Relaxed point defects in SrLaAlGeO6 (R3)

Each is one defect in a periodic cell, named by the atoms that it adds and removes. Nearby atoms may have rearranged, and its site needn't be the most stable one. Unless it was free, the lattice is the bulk crystal's, which may come from another functional.

One interstitial Ru atom (Al8Ge8La8O48RuSr8, charge +2, atomic moments summing to 1.9 μB), loosely relaxed in r2SCAN:
81
Lattice="-5.3729 3.1021 8.767 -5.3729 -3.1021 -8.767 0 -6.2041 8.767" pbc="T T T"
Sr -5.365 -3.101 -5.473
Al -8.052 -1.561 -4.383
O -5.379 -4.661 -3.29
O -6.648 -2.284 -3.326
O -3.954 -2.421 -3.228
Ge -5.364 -3.112 -2.194
O -6.743 -3.868 -1.159
Sr -7.976 -1.51 -1.162
Sr -5.37 -6.207 -1.096
O -5.366 -1.542 -1.107
Sr -2.674 -1.549 -1.089
O -4.101 -3.908 -1.042
Al -2.746 -4.661 -0.084
Al -5.373 -9.229 -0.018
Al -7.99 -4.696 -0.015
O -6.644 -5.414 1.042
O -2.786 -3.056 1.043
O -9.276 -0.683 1.016
O -5.344 -7.756 1.109
O -7.946 -3.094 1.082
La -5.373 -3.116 1.114
O -1.283 -0.807 1.145
O -3.987 -0.705 1.059
O -3.959 -5.467 1.193
O -6.632 -0.81 1.155
Ge -5.405 -6.225 2.198
Ge -7.994 -1.516 2.23
Ge -2.746 -1.458 2.17
O -6.805 -6.979 3.204
O -9.43 -2.29 3.221
O -4.057 -2.329 3.244
O -5.47 -4.66 3.312
Sr -8.055 -4.646 3.293
O -8.055 0.029 3.27
Sr -5.371 -0.008 3.3
O -2.674 -0.016 3.305
O -4.16 -7.053 3.404
O -1.4 -2.351 3.366
O -6.76 -2.32 3.369
Sr -3.109 -4.908 3.638
Al -5.412 -3.084 4.413
Al -8.069 1.509 4.412
Al -10.67 -3.089 4.468
O -6.654 0.805 5.411
O -8.035 -6.202 5.488
O -6.684 -3.895 5.545
O -1.32 -3.93 5.509
O -9.333 -3.832 5.458
O -4.038 -3.824 5.537
La -8.044 -1.549 5.481
O -5.369 -1.546 5.471
La -2.699 -1.548 5.512
O -3.968 0.733 5.504
O -2.703 -6.262 5.575
La -5.446 -6.239 5.561
Ge -5.377 0.001 6.508
Ge -2.691 -4.658 6.626
Ge -8.058 -4.643 6.587
O -9.458 -5.379 7.606
O -4.004 -0.811 7.632
O -6.744 -0.743 7.611
O -5.343 1.616 7.584
O -6.771 -5.44 7.739
O -4.081 -5.4 7.659
O -8.062 -3.094 7.682
Sr -5.364 -3.101 7.671
O -2.67 -3.106 7.681
O -1.396 -5.425 7.752
Al -5.37 -6.195 8.781
La -4.926 0.276 9.521
O -6.666 -2.315 9.806
La -8.066 -4.653 9.872
O -5.378 -4.651 9.876
La -2.664 -4.639 9.852
O -3.971 -2.367 9.908
Ge -5.294 -3.193 10.991
Ru -6.7 -0.769 10.952
O -6.789 -3.818 11.997
O -4.074 -3.933 12.133
O -5.294 -1.613 12.135
La -5.388 -3.102 14.259

One interstitial Ru atom (Al8Ge8La8O48RuSr8, charge +4), loosely relaxed in r2SCAN:
81
Lattice="-5.3729 3.1021 8.767 -5.3729 -3.1021 -8.767 0 -6.2041 8.767" pbc="T T T"
Sr -5.343 -3.108 -5.489
Al -8.027 -1.573 -4.306
O -5.607 -4.719 -3.377
O -4.087 -2.465 -3.43
O -6.62 -2.137 -3.061
Ge -5.372 -3.272 -2.304
Sr -2.566 -2.243 -1.696
O -3.987 -4.094 -1.298
Sr -5.351 -6.237 -1.113
Sr -8.116 -1.565 -1.074
O -6.603 -3.757 -1.006
O -4.776 -1.362 -0.741
Ru -3.001 -0.584 -0.068
Al -8.026 -4.618 0.01
O -2.841 -2.479 0.813
O -5.372 -7.645 1.003
O -4.023 -5.249 1.114
O -8.145 -3.083 1.07
La -5.385 -3.092 1.131
O -6.737 -0.82 1.063
O -9.452 -0.738 1.123
O -6.705 -5.318 1.178
O -1.439 -0.523 1.22
O -4.027 -0.32 1.489
Ge -5.337 -6.164 2.195
Ge -8.077 -1.569 2.169
Ge -2.65 -1.515 2.44
O -1.311 -2.529 3.142
O -4.012 -7.023 3.202
O -6.699 -2.391 3.236
O -6.685 -7.018 3.312
Sr -8.057 -4.652 3.308
Sr -2.695 -4.707 3.338
O -4.01 -2.414 3.27
O -9.395 -2.334 3.298
O -8.016 -0.035 3.258
O -5.334 -4.719 3.382
Sr -5.424 -0.003 3.35
O -2.522 -0.137 3.63
Al -5.349 -3.146 4.392
La -8.006 -1.757 5.311
O -6.563 0.782 5.319
O -8.14 -6.169 5.395
O -5.336 -1.563 5.42
O -2.831 -6.288 5.545
La -5.376 -6.225 5.457
O -1.287 -4.059 5.535
O -6.713 -3.874 5.508
O -9.361 -3.786 5.519
O -4.01 -3.859 5.554
La -2.728 -1.612 5.584
O -3.969 0.786 5.565
Ge -8.078 -4.72 6.567
Ge -2.69 -4.658 6.567
Ge -5.288 -0.068 6.555
O -6.717 -5.607 7.544
O -9.53 -5.511 7.575
O -6.667 -0.988 7.599
O -3.967 -0.855 7.626
Sr -5.374 -3.103 7.666
O -2.527 -3.1 7.701
O -1.596 -5.695 7.812
O -8.027 -3.319 7.813
O -5.457 1.407 7.767
O -3.989 -5.258 7.869
Al -8.051 -1.734 8.674
Al -5.545 -6.062 8.848
Al -5.366 3.076 8.779
O -5.667 -4.52 9.797
La -5.344 -0.049 9.849
La -8.147 -4.684 9.902
O -4.059 -2.323 9.855
La -2.637 -4.341 10.048
O -6.761 -2.083 9.952
Ge -5.434 -3.076 10.957
O -4.056 -3.991 12.009
O -6.762 -3.822 12.049
O -5.276 -1.631 12.13
Al -8.064 -4.661 13.048
Al -5.375 -0.069 13.136
La -5.324 -3.172 14.174

One interstitial Ru atom (Al8Ge8La8O48RuSr8), relaxed in r2SCAN:
81
Lattice="-5.3729 3.1021 8.767 -5.3729 -3.1021 -8.767 0 -6.2041 8.767" pbc="T T T"
Sr -5.377 -3.111 -5.493
O -5.384 -4.69 -3.252
O -3.987 -2.427 -3.279
O -6.684 -2.326 -3.329
Ge -5.366 -3.12 -2.197
O -5.361 -1.515 -1.156
Sr -5.367 -6.202 -1.106
O -4.07 -3.892 -1.062
O -6.719 -3.846 -1.113
Sr -2.68 -1.558 -1.088
Sr -8.01 -1.526 -1.142
Al -5.377 -9.247 -0.024
Al -8.013 -4.687 -0.021
Al -5.368 0.004 0.013
O -6.68 -5.447 1.043
O -2.862 -3.046 1.04
O -9.3 -0.683 1.034
O -5.378 -7.769 1.118
O -3.996 -5.481 1.143
O -7.958 -3.117 1.11
La -5.371 -3.108 1.101
O -6.661 -0.828 1.104
O -4.018 -0.753 1.073
O -1.326 -0.776 1.084
Ge -5.408 -6.224 2.184
Ge -8.017 -1.525 2.207
Ge -2.71 -1.508 2.182
O -8.04 0.043 3.237
O -2.698 0.04 3.234
O -6.774 -6.951 3.26
Sr -8.068 -4.649 3.275
O -5.458 -4.636 3.263
O -9.399 -2.27 3.28
O -6.748 -2.3 3.344
O -4.056 -2.313 3.294
Sr -5.37 -0.005 3.284
O -4.139 -7.035 3.371
O -1.407 -2.199 3.416
Sr -3.055 -4.866 3.584
Al -10.727 -3.096 4.392
Al -5.416 -3.082 4.397
Al -8.069 1.511 4.398
Al -2.7 1.541 4.365
O -6.688 0.776 5.425
O -8.067 -6.224 5.505
La -5.441 -6.236 5.529
O -9.38 -3.855 5.462
O -6.714 -3.921 5.487
O -4.079 -3.873 5.532
O -1.357 -3.942 5.46
La -8.071 -1.561 5.488
O -5.402 -1.568 5.49
La -2.699 -1.562 5.477
O -4.001 0.72 5.455
O -2.741 -6.269 5.571
Ge -5.378 -0.002 6.517
Ge -2.696 -4.658 6.609
Ge -8.073 -4.639 6.576
O -5.34 1.632 7.548
O -8.072 -3.059 7.615
O -2.656 -3.08 7.627
O -3.985 -0.8 7.596
O -6.732 -0.736 7.631
O -9.431 -5.366 7.65
O -6.749 -5.415 7.711
O -4.047 -5.386 7.701
O -1.369 -5.407 7.704
Sr -5.369 -3.093 7.668
Al -8.067 -1.557 8.738
La -5.029 0.22 9.573
O -6.706 -2.507 9.749
O -5.368 -4.704 9.913
La -2.696 -4.661 9.866
La -8.058 -4.64 9.87
O -3.981 -2.396 9.855
Ru -6.654 -0.755 10.908
Ge -5.345 -3.149 10.956
O -4.061 -3.918 12.084
O -6.769 -3.828 12.054
O -5.235 -1.65 12.158
La -5.385 -3.093 14.224

One interstitial Ru atom (Al8Ge8La8O48RuSr8, charge +1, atomic moments summing to 1 μB), loosely relaxed in r2SCAN:
81
Lattice="-5.3729 3.1021 8.767 -5.3729 -3.1021 -8.767 0 -6.2041 8.767" pbc="T T T"
Sr -5.374 -3.108 -5.487
O -5.389 -4.686 -3.251
O -3.981 -2.435 -3.275
O -6.681 -2.324 -3.33
Ge -5.368 -3.115 -2.198
O -5.362 -1.515 -1.158
Sr -5.374 -6.205 -1.102
O -4.078 -3.884 -1.053
O -6.72 -3.846 -1.114
Sr -2.679 -1.558 -1.092
Sr -8.001 -1.522 -1.149
Al -5.376 -9.243 -0.026
Al -8.008 -4.689 -0.023
Al -5.372 0.001 0.004
O -6.681 -5.447 1.042
O -9.3 -0.687 1.031
O -5.386 -7.774 1.121
O -3.994 -5.491 1.139
O -7.967 -3.117 1.107
La -5.382 -3.114 1.105
O -2.817 -3.08 1.057
O -6.657 -0.833 1.105
O -4.016 -0.765 1.061
O -1.318 -0.803 1.093
Ge -5.412 -6.227 2.186
Ge -8.011 -1.523 2.21
Ge -2.727 -1.477 2.181
O -8.037 0.045 3.234
O -2.688 0.037 3.24
O -6.781 -6.949 3.256
Sr -8.064 -4.646 3.277
O -5.456 -4.634 3.261
O -9.407 -2.268 3.27
O -6.746 -2.301 3.344
O -4.043 -2.311 3.285
Sr -5.375 -0.009 3.287
O -4.143 -7.04 3.371
O -1.391 -2.25 3.392
Sr -3.072 -4.883 3.6
Al -10.701 -3.079 4.442
Al -5.416 -3.085 4.399
Al -8.072 1.511 4.399
Al -2.694 1.543 4.373
O -6.684 0.78 5.419
O -8.067 -6.226 5.508
La -5.45 -6.239 5.534
O -9.376 -3.867 5.454
O -6.713 -3.921 5.489
O -4.073 -3.865 5.531
O -1.35 -3.945 5.467
La -8.055 -1.554 5.473
O -5.4 -1.568 5.487
La -2.702 -1.561 5.49
O -3.997 0.714 5.456
O -2.74 -6.271 5.572
Ge -5.379 -0.001 6.509
Ge -2.698 -4.66 6.613
Ge -8.069 -4.644 6.575
O -9.435 -5.361 7.648
O -8.065 -3.065 7.617
O -2.658 -3.082 7.633
O -3.99 -0.801 7.603
O -6.73 -0.733 7.634
O -5.335 1.628 7.553
O -6.754 -5.417 7.715
O -4.051 -5.383 7.702
O -1.376 -5.411 7.716
Sr -5.37 -3.098 7.663
Al -8.1 -1.571 8.692
La -4.993 0.241 9.543
O -6.7 -2.431 9.77
O -5.385 -4.699 9.904
La -2.678 -4.65 9.851
La -8.067 -4.647 9.867
O -3.991 -2.393 9.861
Ru -6.681 -0.761 10.927
Ge -5.328 -3.183 10.958
O -6.768 -3.816 12.043
O -4.068 -3.901 12.105
O -5.275 -1.6 12.114
La -5.392 -3.094 14.235

One interstitial Ru atom (Al8Ge8La8O48RuSr8, charge +3, atomic moments summing to 2.8 μB), loosely relaxed in r2SCAN:
81
Lattice="-5.3729 3.1021 8.767 -5.3729 -3.1021 -8.767 0 -6.2041 8.767" pbc="T T T"
Sr -5.363 -3.087 -5.463
Al -2.698 -1.595 -4.353
Al -8.051 -1.549 -4.376
O -5.364 -4.659 -3.275
O -6.652 -2.299 -3.327
O -3.953 -2.421 -3.226
Ge -5.362 -3.109 -2.19
O -6.738 -3.871 -1.152
Sr -7.961 -1.502 -1.172
Sr -5.374 -6.206 -1.094
O -5.377 -1.538 -1.115
Sr -2.68 -1.549 -1.098
O -4.097 -3.881 -1.013
Al -2.753 -4.688 -0.105
Al -5.374 -9.22 -0.019
Al -7.985 -4.701 -0.016
Al -5.369 0 0.006
O -6.649 -5.421 1.042
O -3.985 -0.754 1.039
O -9.276 -0.681 1.012
O -5.339 -7.757 1.112
O -7.946 -3.096 1.082
La -5.395 -3.114 1.109
O -2.697 -3.108 1.087
O -3.952 -5.463 1.198
O -6.635 -0.813 1.153
O -1.285 -0.821 1.155
Ge -5.408 -6.226 2.199
Ru -1.347 -3.885 2.201
Ge -7.991 -1.512 2.236
Ge -2.75 -1.423 2.192
O -6.808 -6.977 3.202
O -9.439 -2.29 3.214
O -4.04 -2.34 3.231
O -5.478 -4.655 3.307
Sr -8.047 -4.647 3.295
O -8.056 0.035 3.265
Sr -5.376 -0.009 3.303
O -2.693 0.009 3.305
O -4.163 -7.052 3.408
O -1.398 -2.355 3.359
O -6.757 -2.314 3.368
Sr -3.137 -4.924 3.662
Al -5.416 -3.086 4.415
Al -10.669 -3.064 4.493
O -9.344 -3.861 5.436
O -6.656 0.802 5.408
O -8.022 -6.205 5.496
O -6.693 -3.888 5.54
O -1.322 -3.927 5.501
O -4.045 -3.826 5.541
La -8.037 -1.546 5.477
O -5.358 -1.546 5.465
La -2.702 -1.545 5.53
O -3.973 0.741 5.507
O -2.692 -6.265 5.577
La -5.457 -6.243 5.571
Ge -5.381 -0.003 6.499
Ge -2.692 -4.658 6.627
Ge -8.059 -4.644 6.583
O -9.457 -5.382 7.605
O -3.997 -0.809 7.626
O -6.739 -0.748 7.617
O -5.347 1.616 7.587
O -6.771 -5.428 7.744
O -4.073 -5.407 7.661
O -8.076 -3.095 7.667
Sr -5.362 -3.111 7.658
O -2.674 -3.107 7.683
O -1.396 -5.421 7.755
La -4.875 0.298 9.481
La -2.652 -4.632 9.842
O -6.661 -2.307 9.806
La -8.07 -4.662 9.865
O -5.356 -4.678 9.877
O -3.988 -2.36 9.916
Ge -5.291 -3.231 10.972
O -6.785 -3.801 11.987
O -5.364 -1.553 12.078
O -4.085 -3.888 12.162
La -5.382 -3.109 14.278
